Relaxed point defects in CuAlO2 (R-3m)

Each is one defect in a periodic cell, named by the atoms that it adds and removes. Nearby atoms may have rearranged, and its site needn't be the most stable one. Unless it was free, the lattice is the bulk crystal's, which may come from another functional.

One Cu vacancy (Al25Cu24O50), relaxed in r2SCAN:
99
Lattice="-7.112 -4.1061 5.6476 0 8.2122 5.6476 -7.112 4.1061 -5.6476" pbc="T T T"
O -7.112 4.106 -3.752
Al -8.502 3.304 -2.863
Al -5.722 3.304 -2.863
Al -7.112 5.711 -2.863
O -9.947 2.469 -1.868
O -4.277 2.469 -1.868
O -7.112 7.38 -1.868
O -7.112 2.438 -1.849
O -8.556 4.94 -1.849
O -5.668 4.94 -1.849
Cu -11.344 0 0
Cu -8.537 0 0
Cu -5.687 0 0
Cu -2.88 0 0
Cu -9.951 2.467 -0.008
Cu -7.112 2.453 0
Cu -4.273 2.467 -0.008
Cu -1.44 2.494 0
Cu -8.544 4.933 0
Cu -5.68 4.933 0
Cu -2.844 4.925 0
Cu -7.112 7.384 -0.008
Cu -4.268 7.393 0
Cu -5.672 9.824 0
O -11.37 0.004 1.852
O -8.534 0.005 1.859
O -5.69 0.005 1.859
O -2.854 0.004 1.852
O -12.794 2.47 1.852
O -9.953 2.466 1.856
O -7.112 2.465 1.859
O -4.271 2.466 1.856
O -1.43 2.47 1.852
O -11.375 4.926 1.859
O -8.533 4.926 1.859
O -5.691 4.926 1.859
O -2.849 4.926 1.859
O -9.953 7.388 1.859
O -7.112 7.386 1.856
O -4.271 7.388 1.859
O -8.536 9.845 1.852
O -5.688 9.845 1.852
Al -9.96 -0.827 2.824
Al -7.112 -0.822 2.824
Al -4.264 -0.827 2.824
Al -11.38 1.642 2.823
Al -8.535 1.642 2.824
Al -5.689 1.642 2.824
Al -2.844 1.642 2.823
Al -12.808 4.106 2.824
Al -9.957 4.106 2.824
Al -7.112 4.106 2.824
Al -4.267 4.106 2.824
Al -1.416 4.106 2.824
Al -11.38 6.57 2.824
Al -8.535 6.57 2.824
Al -5.689 6.57 2.824
Al -2.844 6.57 2.824
Al -9.96 9.039 2.824
Al -7.112 9.034 2.823
Al -4.264 9.039 2.824
O -8.536 -1.632 3.796
O -5.688 -1.632 3.796
O -9.953 0.824 3.788
O -7.112 0.826 3.791
O -4.271 0.824 3.788
O -11.375 3.287 3.788
O -8.533 3.286 3.788
O -5.691 3.286 3.788
O -2.849 3.287 3.788
O -12.794 5.742 3.796
O -9.953 5.746 3.791
O -7.112 5.747 3.788
O -4.271 5.746 3.791
O -1.43 5.742 3.796
O -11.37 8.208 3.796
O -8.534 8.207 3.788
O -5.69 8.207 3.788
O -2.854 8.208 3.796
Cu -5.672 -1.612 5.648
Cu -4.268 0.819 5.648
Cu -8.544 3.279 5.648
Cu -5.68 3.279 5.648
Cu -2.844 3.287 5.648
Cu -1.44 5.718 5.648
Cu -7.112 5.759 5.648
Cu -7.112 0.828 5.655
Cu -9.951 5.745 5.655
Cu -4.273 5.745 5.655
O -7.112 0.832 7.515
O -8.556 3.272 7.497
O -5.668 3.272 7.497
O -9.947 5.743 7.515
O -4.277 5.743 7.515
O -7.112 5.774 7.497
Al -7.112 2.501 8.511
Al -8.502 4.909 8.511
Al -5.722 4.909 8.511
O -7.112 4.106 9.4
